Relaxed structures: amorphous SiO2/HfO2 with an oxide layer of 75% Y and 25% Be

Each slab has the added oxide between SiO2 below and HfO2 above. Learned potentials melted, quenched and relaxed it. DFT then relaxed only its middle, for up to 12 steps.

A slab (Be2Hf24O107Si24Y6), relaxed in r2SCAN:
163
Lattice="10.5 0 0 0 10.5 0 0 0 29" pbc="T T F"
O 6.786 10.088 5.288
O 1.712 0.873 5.416
O 9.535 0.22 5.493
O 4.285 0.281 5.481
O 4.627 8.132 5.547
O 7.779 2.079 5.847
O 3.583 2.873 5.84
O 4.343 5.45 5.795
O 2.183 6.984 5.862
Si 5.308 9.598 5.898
Si 8.001 0.454 6.026
Si 3.167 1.306 6.048
Si 0.483 0.132 6.228
O 9.868 6.897 6.172
Si 3.774 6.914 6.259
O 8.024 4.979 6.439
O 0.832 9.074 6.501
Si 4.42 4.039 6.622
Si 0.841 7.464 6.65
Si 7.532 3.424 6.771
O 5.934 3.531 6.829
Si 8.569 6.41 7.061
O 7.524 7.674 7.303
O 5.565 9.463 7.495
O 7.997 10.326 7.555
O 0.487 0.898 7.674
O 3.092 1.121 7.654
O 3.866 6.94 7.903
O 8.294 2.97 8.122
O 3.903 4.361 8.137
Si 7.041 9.083 8.057
O 1.005 6.893 8.174
Si 1.804 0.98 8.619
O 9.058 6.115 8.572
Si 3.947 5.738 9.01
O 6.452 1.189 9.263
Si 7.439 2.483 9.407
Si 10.363 6.769 9.354
O 2.147 10.082 9.43
O 5.417 5.835 9.681
O 6.862 9.136 9.681
O 1.454 2.047 9.753
O 6.467 3.58 9.991
O 9.797 8.038 10.146
O 2.962 6.054 10.224
Si 6.126 10.477 10.298
O 8.512 2.139 10.608
O 4.564 10.245 10.59
O 0.243 5.788 10.679
Si 2.975 9.937 10.8
Si 6.051 4.89 10.852
O 7.371 5.576 11.449
O 2.74 8.439 11.352
Si 3.285 6.937 11.558
O 6.88 0.381 11.699
Y 0.528 1.888 11.651
Y 8.811 7.003 11.797
O 2.32 0.404 11.948
Si 7.738 1.724 12.015
O 4.971 4.463 11.979
O 4.843 7.161 12.007
Si 0.908 5.381 12.165
O 1.019 3.804 12.311
O 2.288 6.178 12.587
O 6.891 2.785 12.9
O 9.033 1.623 12.959
O 10.295 5.98 13.232
Si 5.781 7.509 13.294
Be 2.022 0.183 13.433
O 7.405 7.633 13.374
O 5.23 8.988 13.734
O 0.64 0.631 13.837
Y 5.148 3.916 13.984
O 5.539 6.278 14.345
O 3.041 10.392 14.527
Hf 8.221 2.715 14.583
Be 10.261 5.332 14.735
O 8.764 4.599 14.837
O 3.311 2.63 15.009
Si 4.305 9.437 14.953
O 1.004 4.354 15.31
O 3.56 5.053 15.304
Si 0.052 0.551 15.383
O 6.474 2.541 15.454
Y 7.781 6.513 15.531
O 9.15 1.349 15.638
Si 2.511 3.883 15.648
O 3.548 8.157 15.586
O 10.476 9.52 15.88
O 4.931 10.488 16.031
O 10.205 6.367 16.078
O 1.153 1.384 16.255
Hf 4.502 6.573 16.264
O 6.175 7.945 16.264
Hf 3.047 1.024 16.355
O 6.14 5.205 16.49
Y 6.324 1.305 17.27
O 2.372 3.69 17.327
Y 0.97 8.306 17.262
Hf 0.666 5.076 17.37
O 2.633 6.446 17.488
O 2.478 9.951 17.618
O 7.697 10.103 17.768
O 7.838 6.704 17.924
O 4.173 1.792 17.952
O 9.822 3.971 18.102
Hf 6.505 8.513 18.129
O 7.145 3.17 18.174
Hf 6.466 5.023 18.407
O 5.098 6.898 18.431
O 0.359 6.444 18.772
O 5.185 9.81 18.843
O 10.01 8.726 18.945
O 9.976 1.397 19.188
Hf 3.249 3.142 19.229
O 4.686 4.552 19.245
Hf 8.754 2.953 19.422
Hf 3.341 6.433 19.369
Hf 3.362 10.144 19.368
Hf 8.887 10.32 19.412
Hf 9.096 6.91 19.478
O 2.595 8.3 19.845
O 2.479 1.403 19.95
O 2.204 4.803 19.881
O 7.892 4.994 19.934
O 7.611 8.387 19.935
O 7.501 1.326 19.959
O 3.581 3.125 21.561
O 8.832 3.121 21.557
O 3.582 6.624 21.559
O 8.831 6.62 21.557
O 3.581 10.122 21.56
O 8.831 10.119 21.558
O 1.053 3.121 21.756
O 6.304 3.12 21.754
O 1.054 6.623 21.754
O 6.302 6.62 21.753
O 1.053 10.123 21.755
O 6.302 10.121 21.753
Hf 2.166 1.372 22.044
Hf 7.416 1.371 22.04
Hf 2.166 4.874 22.044
Hf 7.417 4.871 22.04
Hf 2.167 8.373 22.042
Hf 7.416 8.371 22.04
Hf 4.831 3.121 23.145
Hf 10.079 3.12 23.143
Hf 4.83 6.62 23.143
Hf 10.078 6.62 23.143
Hf 4.83 10.12 23.144
Hf 10.08 10.12 23.144
O 3.532 1.374 23.518
O 8.781 1.373 23.515
O 3.532 4.877 23.519
O 8.782 4.872 23.516
O 3.533 8.374 23.518
O 8.782 8.371 23.515
O 0.724 1.37 23.567
O 5.974 1.37 23.566
O 0.723 4.871 23.565
O 5.974 4.87 23.565
O 0.724 8.371 23.567
O 5.975 8.37 23.563

A slab (Be2Hf24O107Si24Y6), relaxed in r2SCAN:
163
Lattice="10.5 0 0 0 10.5 0 0 0 29" pbc="T T F"
O 7.659 10.104 5.442
O 9.969 1.146 5.539
O 10.209 9.089 5.451
O 5.078 9.391 5.516
O 5.818 1.536 5.556
O 4.571 6.675 5.633
O 2.568 8.235 5.652
O 1.618 2.688 5.802
Si 6.171 0 6.018
O 4.926 4.071 6.003
O 2.42 5.132 6.043
Si 9.177 10.267 5.972
Si 4.148 8.184 6.106
O 7.561 3.459 6.191
Si 1.2 8.951 6.166
O 1.77 10.483 6.178
Si 0.911 1.338 6.308
Si 6.017 2.934 6.396
Si 4.015 5.354 6.421
Si 1.333 4.062 6.637
O 10.188 4.301 6.643
Si 8.727 3.839 7.28
O 0.701 8.116 7.47
O 6.209 0.022 7.648
O 9.097 10.41 7.612
O 4.386 8.223 7.729
O 0.667 1.459 7.908
O 5.759 2.565 7.966
O 4.184 5.686 8.03
O 8.077 5.046 8.142
O 1.819 3.884 8.158
O 8.884 2.545 8.254
Si 9.695 1.157 8.498
Si 5.887 1.155 8.757
Si 4.749 7.035 8.789
O 1.809 6.39 9.031
O 6.361 6.863 8.999
Si 0.97 7.788 9.005
Si 1.527 4.851 9.42
Si 7.155 5.486 9.433
O 4.473 0.917 9.466
O 10.049 7.498 9.709
O 7.054 1.066 9.901
O 1.849 8.826 9.889
O 10.492 4.874 9.976
O 9.636 0.804 10.06
O 6.265 4.338 10.103
O 4.078 7.449 10.211
O 2.474 4.326 10.604
Si 9.736 6.189 10.609
O 8.168 5.906 10.654
Si 8.267 0.748 10.943
Si 3.052 8.48 10.948
Si 4.12 0.866 11.046
O 2.732 1.708 11.252
O 3.812 9.834 11.401
Si 2.513 3.215 11.757
Y 6.411 3.202 11.878
O 8.361 9.942 11.904
O 5.271 1.444 11.967
O 8.212 1.887 12.125
O 10.284 6.467 12.095
O 2.518 8.035 12.417
O 1.081 3.178 12.537
O 3.817 3.636 12.643
O 4.418 6.264 12.988
Be 3.564 7.407 13.388
Si 4.4 4.831 13.621
Hf 8.792 0.244 13.674
Si 9.989 6.202 13.651
Si 0.145 3.28 13.826
O 5.993 4.391 13.768
O 9.594 4.549 13.786
O 9.697 2.045 14.31
O 8.724 6.864 14.321
Y 2.155 9.584 14.347
O 10.408 9.884 14.361
O 0.842 6.458 14.488
O 3.682 8.085 14.762
O 3.452 4.715 14.948
O 2.702 1.113 15.099
O 7.611 9.964 15.062
O 1.056 3.55 15.16
Y 7.271 5.566 15.202
O 6.45 7.542 15.398
Hf 3.382 2.801 15.944
Hf 1.475 5.462 16.096
Si 7.02 8.882 16.127
O 5.282 2.874 16.181
Y 9.766 2.909 16.526
Hf 4.567 7.265 16.454
O 1.904 9.611 16.54
Be 2.195 0.641 16.615
Y 10.049 9.9 16.684
O 5.533 5.522 16.79
O 2.584 6.824 16.895
O 8.436 1.286 17.015
O 5.648 9.133 17.014
O 0.727 1.328 17.064
O 7.973 4.403 17.107
O 2.562 4.123 17.279
O 10.461 4.996 17.342
O 8.171 8.665 17.274
O 3.179 1.482 17.634
Hf 6.057 3.753 17.779
O 0.114 8.384 18.093
O 6.012 1.672 18.417
O 4.361 7.428 18.483
Y 2.228 8.449 18.578
Hf 8.024 1.4 18.912
O 9.756 2.832 18.875
Hf 9.082 4.809 18.94
O 9.691 0.121 19.08
Hf 0.799 1.445 19.105
O 4.58 3.765 19.142
Hf 2.905 4.845 19.094
Hf 5.768 8.666 19.113
Hf 4.282 1.463 19.331
Hf 9.022 8.385 19.291
O 7.433 3.472 19.499
O 7.146 7.224 19.539
O 4.404 10.063 19.506
O 9.56 6.537 19.595
O 7.301 10.059 19.628
O 1.889 10.411 19.649
O 1.977 3.142 19.663
O 2.06 6.544 19.662
O 0.477 1.501 21.25
O 5.727 1.503 21.254
O 0.482 5.004 21.253
O 5.73 5.002 21.253
O 0.479 8.505 21.253
O 5.73 8.504 21.255
O 8.256 1.502 21.45
O 8.258 5.002 21.448
O 3.005 1.503 21.452
O 3.009 5.001 21.451
O 3.008 8.503 21.451
O 8.257 8.502 21.457
Hf 1.895 3.252 21.737
Hf 7.144 3.252 21.737
Hf 1.897 6.752 21.737
Hf 7.146 6.752 21.738
Hf 1.894 10.251 21.736
Hf 7.145 10.252 21.739
Hf 4.48 1.502 22.841
Hf 9.731 1.501 22.837
Hf 4.482 5 22.84
Hf 9.731 5.001 22.838
Hf 4.482 8.502 22.84
Hf 9.734 8.501 22.841
O 0.527 3.252 23.208
O 5.777 3.251 23.21
O 0.529 6.753 23.209
O 5.779 6.75 23.211
O 0.53 10.253 23.21
O 5.778 10.254 23.212
O 3.335 3.253 23.266
O 8.586 3.252 23.261
O 8.588 6.749 23.265
O 3.338 6.753 23.262
O 3.337 10.252 23.263
O 8.588 10.254 23.265

A slab (Be2Hf24O107Si24Y6), relaxed in r2SCAN:
163
Lattice="10.5 0 0 0 10.5 0 0 0 29" pbc="T T F"
O 7.376 3.233 5.062
O 6.539 0.26 5.47
Si 7.037 1.801 5.847
O 9.09 5.178 5.963
O 6.461 5.6 6.016
Si 7.638 4.477 6.103
O 8.537 1.467 6.375
O 10.352 9.984 6.432
O 4.227 7.091 6.476
O 6.605 8.215 6.535
O 5.668 2.308 6.587
O 0.634 2.072 6.656
O 10.481 7.232 6.691
Si 6.073 9.755 6.687
Si 5.798 6.813 6.845
O 4.453 9.65 6.824
Si 9.944 0.983 6.962
O 2.06 8.692 6.957
O 3.15 3.108 7.052
O 0.946 4.693 7.064
Si 10.15 5.696 7.088
Si 0.469 8.68 7.208
Si 3.575 8.362 7.294
Si 1.544 3.213 7.393
O 7.687 3.846 7.601
Si 4.573 2.698 7.713
O 6.627 10.364 8.103
O 5.784 6.479 8.453
O 9.738 0.863 8.562
O 5.279 3.87 8.628
O 9.519 5.755 8.581
O 4.537 1.378 8.669
O 0.088 8.867 8.79
O 3.736 7.984 8.883
O 1.504 2.949 8.981
Si 6.876 3.673 8.986
Si 5.978 0.838 9.234
O 6.989 2.139 9.469
Si 0.009 10.314 9.512
O 1.514 0.378 9.645
Si 4.696 6.915 9.592
Si 8.903 5.615 10.044
O 7.446 4.78 10.062
O 3.829 5.657 10.167
Si 1.877 1.852 10.251
O 5.632 0.141 10.601
O 9.902 4.701 10.886
O 8.584 6.939 10.937
O 5.361 7.584 10.931
O 9.723 10.169 10.875
O 3.229 1.521 11.105
Be 4.272 0.337 11.217
O 0.759 2.277 11.362
Si 3.234 5.659 11.7
O 1.815 4.93 11.833
O 3.071 7.228 12.131
Si 0.259 5.021 12.209
Y 6.493 5.405 12.325
Si 4.473 8.092 12.284
O 4.056 9.664 12.319
Si 9.013 7.333 12.524
Si 9.987 10.153 12.472
O 4.303 4.96 12.68
O 10.405 6.506 12.752
Si 0.28 2.246 12.909
O 9.005 8.907 12.897
O 0.973 9.871 12.92
O 9.564 1.155 13.022
O 10.371 3.839 13.275
O 7.834 6.751 13.409
O 7.171 3.998 13.52
O 5.265 7.434 13.518
Y 2.697 0.243 13.832
O 1.415 2.044 14.015
Y 4.249 5.572 14.887
O 3.99 1.171 15.23
Y 7.153 7.988 15.171
O 5.03 3.676 15.468
Y 7.62 3.682 15.55
Y 0.688 3.798 15.675
O 9.34 8.093 15.749
O 2.601 9.208 15.665
O 5.416 9.203 15.666
O 2.324 5.506 15.828
O 9.349 5.129 15.863
O 6.07 6.22 15.857
Si 4.855 2.206 16.041
O 9.428 2.225 16.165
O 6.408 1.722 16.333
Si 4.06 9.052 16.437
Be 1.284 8.951 16.519
O 1.849 2.457 16.824
Hf 9.603 6.714 17.042
O 1.033 7.65 17.317
O 4.021 7.613 17.288
O 0.797 10.121 17.5
Hf 9.498 0.926 17.615
O 7.668 7.329 17.602
O 4.363 2.143 17.684
O 7.24 4.566 17.651
O 7.776 10.093 17.746
O 0.686 4.993 17.816
Hf 2.407 6.103 17.836
O 4.007 10.086 17.752
O 4.202 5.058 17.852
Hf 5.981 6.154 17.883
Hf 2.374 1.154 18.104
Hf 6.267 1.018 18.285
O 8.075 1.951 18.622
O 0.287 1.863 18.807
O 9.603 7.586 19.119
Hf 7.827 8.699 19.22
Hf 4.244 3.633 19.331
O 5.86 7.686 19.304
Hf 0.707 8.823 19.312
Hf 0.789 3.697 19.38
Hf 7.614 3.724 19.398
O 2.465 7.612 19.421
Hf 4.137 8.757 19.395
O 2.607 2.464 19.584
O 5.905 2.473 19.639
O 2.466 4.955 19.748
O 9.443 4.536 19.818
O 5.955 5.008 19.818
O 9.505 10.047 19.753
O 2.402 10.167 19.796
O 5.915 10.16 19.766
O 0.707 3.732 21.461
O 4.201 3.733 21.46
O 7.704 3.737 21.455
O 0.702 8.983 21.458
O 4.21 8.985 21.456
O 7.701 8.986 21.458
O 7.705 1.013 21.642
O 4.204 6.26 21.649
O 0.703 1.008 21.658
O 4.207 1.008 21.651
O 0.707 6.258 21.653
O 7.704 6.261 21.651
Hf 2.455 5.143 21.946
Hf 5.953 5.145 21.941
Hf 9.454 5.147 21.941
Hf 2.454 10.396 21.941
Hf 5.957 10.393 21.94
Hf 9.452 10.396 21.942
Hf 0.704 2.481 23.045
Hf 4.206 2.478 23.043
Hf 7.704 2.48 23.037
Hf 0.705 7.73 23.041
Hf 4.206 7.729 23.041
Hf 7.703 7.73 23.042
O 2.454 3.771 23.419
O 5.953 3.77 23.411
O 9.453 3.773 23.412
O 2.455 9.023 23.41
O 5.954 9.022 23.416
O 9.449 9.023 23.413
O 2.456 1.33 23.469
O 5.959 1.329 23.466
O 9.45 1.332 23.468
O 2.456 6.582 23.469
O 5.953 6.579 23.468
O 9.454 6.581 23.467

A slab (Be2Hf24O107Si24Y6), relaxed in r2SCAN:
163
Lattice="10.5 0 0 0 10.5 0 0 0 29" pbc="T T F"
O 6.931 1.698 5.262
O 6.355 4.455 5.492
O 7.755 9.486 5.486
O 8.863 3.273 5.611
O 6.727 7.056 5.761
O 9.401 7.14 5.849
Si 7.271 3.165 5.906
Si 6.895 0.259 6.064
O 0.881 2.665 6.099
Si 8.002 7.991 6.148
O 5.298 10.439 6.066
O 4.234 6.1 6.176
Si 5.842 5.8 6.307
O 1.516 6.285 6.315
O 3.029 1.208 6.684
Si 10.006 3.238 6.748
O 3.01 3.944 6.706
Si 2.876 5.554 6.9
Si 10.464 6.344 6.855
Si 2.219 2.569 7.018
O 10.113 4.796 7.194
Si 4.367 0.51 7.269
O 7.133 3.147 7.519
O 7.339 0.576 7.622
O 8.03 8.326 7.732
O 6.109 5.636 7.894
O 9.803 2.257 8.067
O 5.075 1.674 8.172
O 4.183 9.731 8.231
O 10.271 7.116 8.279
Si 6.678 1.872 8.389
O 2.779 5.827 8.499
O 1.797 2.549 8.598
Si 8.895 7.682 8.937
Si 0.352 2.801 9.283
Si 6.389 6.34 9.315
O 5.656 7.787 9.357
O 7.985 6.471 9.51
Si 4.704 9.064 9.588
O 0.624 4.402 9.702
Si 2.046 5.205 9.878
O 6.91 1.962 9.978
O 9.208 8.659 10.161
O 5.525 10.244 10.321
O 3.409 8.572 10.416
O 10.487 1.927 10.529
O 5.881 5.42 10.538
O 3.037 4.213 10.724
Si 5.814 1.212 10.923
O 1.836 6.495 10.883
O 4.449 2.049 11.053
Si 2.952 7.491 11.51
Si 8.912 8.991 11.734
Si 3.771 3.284 11.821
O 9.199 0.066 11.883
Si 10.214 1.321 12.016
O 7.282 8.892 12.023
Si 5.485 5.645 12.094
O 4.197 6.647 12.1
O 6.416 0.95 12.407
O 1.094 0.799 12.612
O 4.937 4.161 12.606
O 9.68 8.038 12.764
O 2.387 8.317 12.833
O 4.789 9.423 12.803
O 9.511 2.474 12.905
Si 6.351 9.894 12.883
O 2.859 2.767 13.061
O 6.582 6.149 13.119
Be 2.04 1.42 13.588
Si 3.522 9.132 13.756
Y 0.434 7.103 14.2
O 2.276 5.985 14.369
O 6.745 9.744 14.433
O 2.868 10.478 14.36
Be 3.614 6.547 14.793
Y 9.658 2.513 14.946
Y 2.489 3.923 14.925
O 4.041 8.065 14.894
O 1.322 2.077 15.014
Y 6.357 7.243 14.962
O 9.769 0.268 15.206
O 10.248 5.016 15.199
O 4.745 5.616 15.218
Y 5.987 3.851 15.363
O 7.649 5.403 15.715
O 7.5 1.953 15.752
Hf 8.034 10.389 15.897
Y 1.435 -0.001 15.999
O 4.078 2.949 15.981
O 0.645 8.292 15.976
O 7.78 8.349 16.267
Si 9.107 5.107 16.358
O 9.095 3.641 17.11
O 6.028 3.709 17.626
O 9.492 6.128 17.595
O 8.802 0.676 17.7
O 2.529 1.217 17.665
O 2.465 9.083 17.677
O 5.865 1.175 17.828
O 5.801 6.514 17.834
Hf 4.21 2.36 17.902
O 2.395 6.45 17.852
O 5.731 8.992 17.872
Hf 7.616 2.381 18.043
Hf 0.731 7.808 17.978
Hf 7.489 7.874 18.241
O 9.381 8.613 18.233
Hf 4.07 7.848 18.291
O 3.928 4.028 19.044
O 0.692 4.035 19.158
Hf 5.91 5.105 19.237
Hf 2.315 0.046 19.355
O 7.749 3.963 19.412
Hf 9.501 5.016 19.402
Hf 2.278 5.176 19.412
Hf 9.438 10.279 19.438
Hf 5.803 10.388 19.418
O 0.786 9.206 19.485
O 4.027 9.246 19.714
O 7.508 9.276 19.69
O 0.546 1.136 19.84
O 4.117 1.312 19.803
O 7.563 1.32 19.838
O 7.615 6.448 19.756
O 0.543 6.52 19.795
O 4.134 6.492 19.84
O 2.343 0.112 21.484
O 5.846 0.113 21.483
O 9.341 0.106 21.481
O 2.338 5.361 21.481
O 5.844 5.363 21.479
O 9.347 5.356 21.479
O 2.344 2.637 21.672
O 5.843 2.639 21.67
O 9.343 2.632 21.675
O 2.344 7.887 21.673
O 5.843 7.889 21.67
O 9.345 7.884 21.672
Hf 0.594 1.518 21.964
Hf 4.093 1.522 21.965
Hf 7.592 1.519 21.965
Hf 0.593 6.767 21.965
Hf 4.092 6.773 21.962
Hf 7.593 6.771 21.96
Hf 2.343 4.105 23.063
Hf 5.844 4.106 23.061
Hf 9.344 4.104 23.064
Hf 2.344 9.354 23.065
Hf 5.844 9.355 23.064
Hf 9.344 9.353 23.064
O 0.591 0.144 23.436
O 4.094 0.147 23.435
O 7.594 0.146 23.439
O 0.591 5.395 23.44
O 4.092 5.397 23.431
O 7.593 5.397 23.431
O 0.595 2.953 23.49
O 4.094 2.956 23.49
O 7.59 2.956 23.49
O 0.594 8.203 23.492
O 4.095 8.205 23.491
O 7.592 8.204 23.487

A slab (Be2Hf24O107Si24Y6), relaxed in r2SCAN:
163
Lattice="10.5 0 0 0 10.5 0 0 0 29" pbc="T T F"
O 0.493 5.216 5.301
O 2.573 7.153 5.489
O 10.473 7.84 5.744
O 10.097 2.412 5.904
Si 1.056 6.641 5.926
O 5.292 7.533 6.008
O 3.752 9.564 6.041
O 7.954 8.522 6.154
Si 0.107 3.94 6.293
Si 3.743 7.962 6.341
O 7.368 5.939 6.369
O 5.491 1.182 6.507
Si 6.806 7.455 6.624
O 10.063 10.273 6.631
Si 9.496 8.738 6.696
O 2.925 1.389 6.78
Si 4.159 0.345 6.933
O 8.011 1.134 7.041
Si 9.605 1.288 7.013
O 1.523 3.655 6.997
O 6.892 3.44 7.161
O 9.396 4.462 7.231
Si 6.64 1.864 7.438
Si 7.82 4.749 7.394
O 1.114 6.364 7.518
Si 2.595 2.684 7.67
O 3.295 7.754 7.905
O 3.906 3.559 7.99
O 6.683 7.696 8.236
O 9.544 8.254 8.257
O 10.08 1.79 8.507
O 5.128 5.672 8.458
O 4.412 10.347 8.469
Si 2.109 6.927 8.65
O 7.615 5.301 8.912
O 6.284 1.548 9.004
O 2.072 2.208 9.107
Si 4.027 4.717 9.11
Si 6.416 6.373 9.12
O 2.725 5.635 9.41
Si 5.297 0.472 9.677
O 1.241 7.826 9.681
Si 10.114 8.03 9.73
Si 0.644 1.842 9.804
O 9.378 6.744 10.387
O 4.431 3.994 10.502
O 6.084 9.821 10.511
O 5.934 6.767 10.581
O 1.061 0.592 10.687
O 4.382 1.303 10.736
O 9.739 9.277 10.67
O 0.067 3.01 10.836
Si 4.433 2.753 11.543
Si 9.112 6.415 11.96
Si 6.202 6.655 12.146
Si 6.461 9.751 12.104
Y 2.342 0.071 12.307
O 3.003 2.563 12.323
Si 10.198 3.581 12.307
O 10.104 5.213 12.328
O 7.613 5.886 12.298
Si 9.487 9.361 12.272
O 8.045 10.182 12.401
O 5.62 3.036 12.598
O 6.306 8.222 12.641
O 9.264 7.821 12.742
O 5.643 0.306 12.929
O 8.921 2.953 13.063
O 5.069 6.103 13.11
O 0.088 10.122 13.136
O 0.863 3.451 13.479
Y 7.21 1.684 13.645
O 3.305 9.007 13.672
Si 2.285 2.708 13.837
O 1.983 1.147 14.093
O 1.174 7.535 14.115
Y 5.134 4.334 14.476
O 3.241 3.503 14.804
Y 5.179 7.837 14.786
Si 2.346 8.343 14.801
Be 0.525 6.441 14.866
Y 0.079 0.427 15.286
O 6.303 2.708 15.268
O 9.547 6.31 15.256
O 6.467 9.419 15.308
Y 9.939 4.053 15.517
O 8.675 1.739 15.746
O 1.286 5.407 15.749
O 6.115 5.931 15.665
O 3.296 7.507 15.827
O 1.688 9.465 15.858
O 0.916 2.416 16.019
O 9.176 9.223 16
Be 9.381 7.598 16.142
Hf 7.241 2.424 16.988
Hf 7.37 9.254 16.961
O 8.244 4.275 17.17
O 8.259 7.316 17.308
O 5.75 3.946 17.544
Hf 6.769 5.83 17.512
O 0.271 7.562 17.461
O 5.807 7.79 17.508
O 6.41 0.596 17.601
Hf 1.512 5.825 17.646
O 0.722 0.496 17.745
O 0.23 4.139 17.701
Hf 1.617 2.516 17.825
Hf 1.716 9.09 17.851
O 2.755 4.34 18.217
O 3.511 1.965 18.442
O 2.676 7.279 18.525
O 3.538 9.654 18.468
O 8.572 2.178 18.757
O 8.573 9.456 18.856
Hf 4.931 0.579 18.999
Hf 4.513 3.85 19.041
Hf 4.546 7.8 19.033
Hf 9.743 0.552 19.145
Hf 9.344 4.124 19.105
Hf 9.448 7.512 19.073
O 5.357 5.835 19.313
O 8.231 5.811 19.312
O 0.339 5.871 19.516
O 0.529 2.343 19.586
O 5.766 2.339 19.649
O 0.537 9.226 19.583
O 5.764 9.326 19.664
O 4.529 0.577 21.213
O 9.78 0.574 21.209
O 4.53 4.08 21.215
O 9.781 4.075 21.205
O 4.529 7.576 21.216
O 9.778 7.574 21.206
O 1.809 0.573 21.413
O 7.059 0.573 21.399
O 1.811 4.072 21.41
O 7.06 4.073 21.401
O 1.81 7.575 21.411
O 7.056 7.571 21.407
Hf 0.697 2.322 21.695
Hf 5.944 2.322 21.691
Hf 0.697 5.823 21.691
Hf 5.942 5.821 21.698
Hf 0.696 9.322 21.694
Hf 5.944 9.323 21.693
Hf 3.284 0.573 22.801
Hf 8.53 0.571 22.791
Hf 3.282 4.073 22.802
Hf 8.533 4.07 22.79
Hf 3.282 7.573 22.803
Hf 8.533 7.569 22.792
O 2.137 2.323 23.227
O 4.58 2.326 23.167
O 7.386 2.32 23.214
O 9.828 2.325 23.165
O 2.136 5.823 23.222
O 4.579 5.824 23.177
O 7.387 5.819 23.22
O 9.828 5.82 23.162
O 2.138 9.323 23.226
O 4.581 9.325 23.172
O 7.388 9.324 23.215
O 9.829 9.319 23.166

A slab (Be2Hf24O107Si24Y6), relaxed in r2SCAN:
163
Lattice="10.5 0 0 0 10.5 0 0 0 29" pbc="T T F"
O 1.396 0.926 5.346
O 4.021 1.155 5.388
O 2.792 8.955 5.393
O 6.609 2.054 5.541
O 0.823 3.657 5.651
Si 2.76 0.124 5.806
O 9.337 1.757 5.793
O 4.261 6.503 5.843
O 4.731 3.863 5.916
Si 0.438 2.083 6.036
Si 5.057 2.26 6.074
O 1.676 6.366 6.24
Si 2.963 7.455 6.224
Si 7.914 2.068 6.546
O 9.622 5.495 6.453
Si 0.707 5.04 6.59
Si 5.08 5.308 6.641
O 6.716 5.609 6.654
Si 8.201 5.135 7.223
O 8.079 3.522 7.251
O 2.84 0.066 7.425
O 0.707 1.94 7.618
O 7.493 1.018 7.737
O 5.08 1.998 7.687
O 3.342 8.028 7.701
O 5.368 9.921 8
O 1.086 4.467 8.102
O 4.499 5.243 8.17
Si 3.788 9.513 8.194
Si 6.01 0.874 8.416
O 8.447 5.785 8.68
Si 0.792 3.009 8.821
O 6.069 6.945 9.413
Si 4.646 6.102 9.633
O 1.945 2.181 9.717
O 9.92 2.97 9.663
O 3.294 10.018 9.676
Si 7.67 6.755 9.806
O 0.591 8.022 9.794
O 8.426 8.224 9.79
O 9.564 0.113 9.992
O 5.861 0.972 9.978
O 3.17 6.798 9.952
Si 9.777 8.954 10.317
Si 2.556 0.79 10.427
Si 9.459 1.625 10.631
Si 1.733 7.144 10.703
O 7.924 2.127 10.812
O 4.999 5.444 11.108
O 1.347 0.1 11.238
O 8.01 5.991 11.17
Si 6.513 1.527 11.327
O 1.064 5.746 11.28
Y 9.589 4.656 11.496
O 3.61 1.216 11.553
O 10.02 8.945 11.928
O 10.173 2.154 11.966
O 5.619 2.695 11.984
O 2.006 8.152 11.966
O 3.107 3.693 12.241
O 6.675 0.234 12.315
Si 1.05 9.419 12.311
Si 4.078 2.457 12.464
Si 4.878 5.986 12.651
O 5.834 7.334 12.971
O 3.375 6.159 13.123
Hf 1.882 4.821 13.351
O 10.318 4.812 13.497
O 7.792 2.096 13.636
Si 7.422 0.51 13.723
O 1.197 9.999 13.79
O 4.055 1.992 14.03
O 5.684 5.193 13.955
O 8.861 10.335 13.987
Y 10.175 1.983 14.142
Si 6.49 6.645 14.308
O 1.625 2.992 14.372
O 8.022 6.458 14.617
Be 2.653 1.95 14.729
Be 7.57 2.918 14.894
O 6.689 0.059 15.116
O 1.726 5.829 15.198
O 8.927 3.18 15.549
Y 9.945 5.986 15.503
O 6.307 2.978 15.659
O 2.678 0.831 15.795
O 5.8 7.096 15.758
O 10.004 8.461 15.797
Hf 1.411 9.783 15.79
O 10.307 0.682 15.976
Y 4.966 1.291 15.99
O 2.692 8.202 15.996
Hf 8.762 9.943 16.012
Si 2.332 6.696 16.441
Y 5.593 4.724 16.552
O 10.293 4.575 17.153
O 4.346 3.083 17.329
O 3.494 5.848 17.277
O 4.8 10.033 17.343
O 1.007 6.842 17.426
Hf 5.694 8.205 17.435
Hf 9.024 3.071 17.54
O 7.561 4.538 17.647
O 7.506 9.092 17.601
O 8.176 1.136 17.723
O 0.864 9.715 17.851
O 0.137 2.312 18.643
O 6.029 6.523 18.583
O 4.04 8.056 18.686
Y 0.699 4.864 19.037
Hf 0.601 8.034 19.045
O 2.816 1.262 19.149
Hf 4.296 2.757 19.219
O 9.446 6.797 19.181
Hf 4.088 10.069 19.235
Hf 7.508 10.487 19.184
Hf 0.863 0.645 19.282
O 5.632 1.226 19.274
Hf 7.795 5.647 19.301
Hf 3.891 6.148 19.353
O 9.131 4.14 19.733
O 2.726 4.156 19.704
O 2.023 6.722 19.686
O 9.475 9.715 19.742
O 5.605 4.251 19.774
O 5.953 9.264 19.795
O 2.157 9.399 19.88
O 0.59 0.218 21.41
O 4.1 0.218 21.412
O 7.59 0.218 21.413
O 0.594 5.469 21.41
O 4.098 5.466 21.411
O 7.592 5.468 21.411
O 0.594 2.938 21.599
O 4.096 2.937 21.601
O 7.598 2.938 21.603
O 0.59 8.189 21.613
O 4.094 8.188 21.61
O 7.588 8.187 21.612
Hf 2.346 4.052 21.888
Hf 5.846 4.054 21.888
Hf 9.346 4.052 21.889
Hf 2.342 9.3 21.894
Hf 5.842 9.305 21.899
Hf 9.338 9.301 21.896
Hf 0.592 1.465 22.993
Hf 4.094 1.466 22.995
Hf 7.594 1.466 22.997
Hf 0.591 6.712 23
Hf 4.092 6.712 22.999
Hf 7.589 6.712 23
O 2.342 0.166 23.366
O 5.843 0.17 23.376
O 9.339 0.167 23.369
O 2.343 2.608 23.413
O 5.845 2.612 23.414
O 9.347 2.61 23.419
O 2.342 5.413 23.366
O 5.843 5.415 23.37
O 9.342 5.415 23.368
O 2.342 7.855 23.422
O 5.839 7.859 23.428
O 9.338 7.856 23.424
